Relaxed crystal structures

Ti7RuV16O32 (I-42m), relaxed in r2SCAN+U:
{"group": "I-42m", "cell": {"a": 8.527, "c": 17.073}, "sites": [["Ti", "2a", 0, 0, 0], ["Ti", "4d", 0, 0.5, 0.25], ["Ti", "8i", 0.2462, 0.2462, 0.3765], ["Ru", "2b", 0, 0, 0.5], ["V", "8i", 0.1251, 0.1251, 0.1865], ["V", "8i", 0.1262, 0.1262, 0.6906], ["V", "16j", 0.1215, 0.3737, 0.0635], ["O", "8i", 0.1228, 0.1228, 0.311], ["O", "8i", 0.1247, 0.1247, 0.0625], ["O", "8i", 0.1249, 0.1249, 0.8159], ["O", "8i", 0.1405, 0.1405, 0.5707], ["O", "16j", 0.1225, 0.3719, 0.4386], ["O", "16j", 0.1246, 0.3733, 0.1884]]}

Ti7RuV16O32 (I222), relaxed in HSE06:
{"group": "I222", "cell": {"a": 8.499, "b": 8.516, "c": 16.997}, "sites": [["Ti", "2a", 0, 0, 0], ["Ti", "4j", 0, 0.5, 0.2495], ["Ti", "8k", 0.2477, 0.2467, 0.6245], ["Ru", "2c", 0, 0, 0.5], ["V", "8k", 0.1245, 0.3718, 0.9386], ["V", "8k", 0.1238, 0.379, 0.4381], ["V", "8k", 0.1257, 0.1248, 0.8116], ["V", "8k", 0.1273, 0.1283, 0.31], ["O", "8k", 0.1222, 0.3736, 0.8122], ["O", "8k", 0.1226, 0.3742, 0.5622], ["O", "8k", 0.1247, 0.1232, 0.6872], ["O", "8k", 0.1249, 0.3791, 0.3129], ["O", "8k", 0.126, 0.1268, 0.1845], ["O", "8k", 0.1269, 0.1215, 0.9377], ["O", "8k", 0.1274, 0.3768, 0.0635], ["O", "8k", 0.1344, 0.1433, 0.4301]]}

LuTi7V16O32 (I-42m), relaxed in r2SCAN+U:
{"group": "I-42m", "cell": {"a": 8.555, "c": 17.083}, "sites": [["Lu", "2a", 0, 0, 0], ["Ti", "2b", 0, 0, 0.5], ["Ti", "4d", 0, 0.5, 0.25], ["Ti", "8i", 0.2481, 0.2481, 0.1252], ["V", "8i", 0.1267, 0.1267, 0.3131], ["V", "8i", 0.1271, 0.1271, 0.8079], ["V", "16j", 0.121, 0.3728, 0.4377], ["O", "8i", 0.1234, 0.1234, 0.6836], ["O", "8i", 0.1239, 0.1239, 0.1883], ["O", "8i", 0.125, 0.125, 0.438], ["O", "8i", 0.1401, 0.1401, 0.9291], ["O", "16j", 0.1219, 0.3714, 0.0624], ["O", "16j", 0.1232, 0.3744, 0.3125]]}

ZrTi7V16O32 (I-42m), relaxed in r2SCAN+U:
{"group": "I-42m", "cell": {"a": 8.562, "c": 17.06}, "sites": [["Zr", "2a", 0, 0, 0], ["Ti", "2b", 0, 0, 0.5], ["Ti", "4d", 0, 0.5, 0.25], ["Ti", "8i", 0.2494, 0.2494, 0.1249], ["V", "8i", 0.1249, 0.1249, 0.3116], ["V", "8i", 0.1268, 0.1268, 0.81], ["V", "16j", 0.1194, 0.373, 0.4363], ["O", "8i", 0.1235, 0.1235, 0.1865], ["O", "8i", 0.1243, 0.1243, 0.437], ["O", "8i", 0.1239, 0.1239, 0.6857], ["O", "8i", 0.134, 0.134, 0.9334], ["O", "16j", 0.1228, 0.3707, 0.0617], ["O", "16j", 0.1238, 0.3732, 0.3116]]}

CoTi7V16O32 (I-42m), relaxed in r2SCAN+U:
{"group": "I-42m", "cell": {"a": 8.512, "c": 16.978}, "sites": [["Co", "2a", 0, 0, 0], ["Ti", "2b", 0, 0, 0.5], ["Ti", "4d", 0, 0.5, 0.25], ["Ti", "8i", 0.247, 0.247, 0.1236], ["V", "8i", 0.1241, 0.1241, 0.3129], ["V", "8i", 0.1253, 0.1253, 0.8118], ["V", "16j", 0.1252, 0.3726, 0.9372], ["O", "8i", 0.124, 0.124, 0.1884], ["O", "8i", 0.1259, 0.1259, 0.4379], ["O", "8i", 0.1256, 0.1256, 0.6847], ["O", "8i", 0.1344, 0.1344, 0.933], ["O", "16j", 0.1225, 0.3762, 0.0621], ["O", "16j", 0.1249, 0.3732, 0.3121]]}

Ti7V16WO32 (I-42m), relaxed in r2SCAN+U:
{"group": "I-42m", "cell": {"a": 8.555, "c": 17.028}, "sites": [["Ti", "2a", 0, 0, 0], ["Ti", "4d", 0, 0.5, 0.25], ["Ti", "8i", 0.2494, 0.2494, 0.3752], ["V", "8i", 0.125, 0.125, 0.1884], ["V", "8i", 0.1264, 0.1264, 0.6893], ["V", "16j", 0.1203, 0.3734, 0.0634], ["W", "2b", 0, 0, 0.5], ["O", "8i", 0.1235, 0.1235, 0.3135], ["O", "8i", 0.124, 0.124, 0.814], ["O", "8i", 0.1246, 0.1246, 0.0628], ["O", "8i", 0.1324, 0.1324, 0.5653], ["O", "16j", 0.1229, 0.3715, 0.4381], ["O", "16j", 0.1243, 0.3735, 0.1882]]}
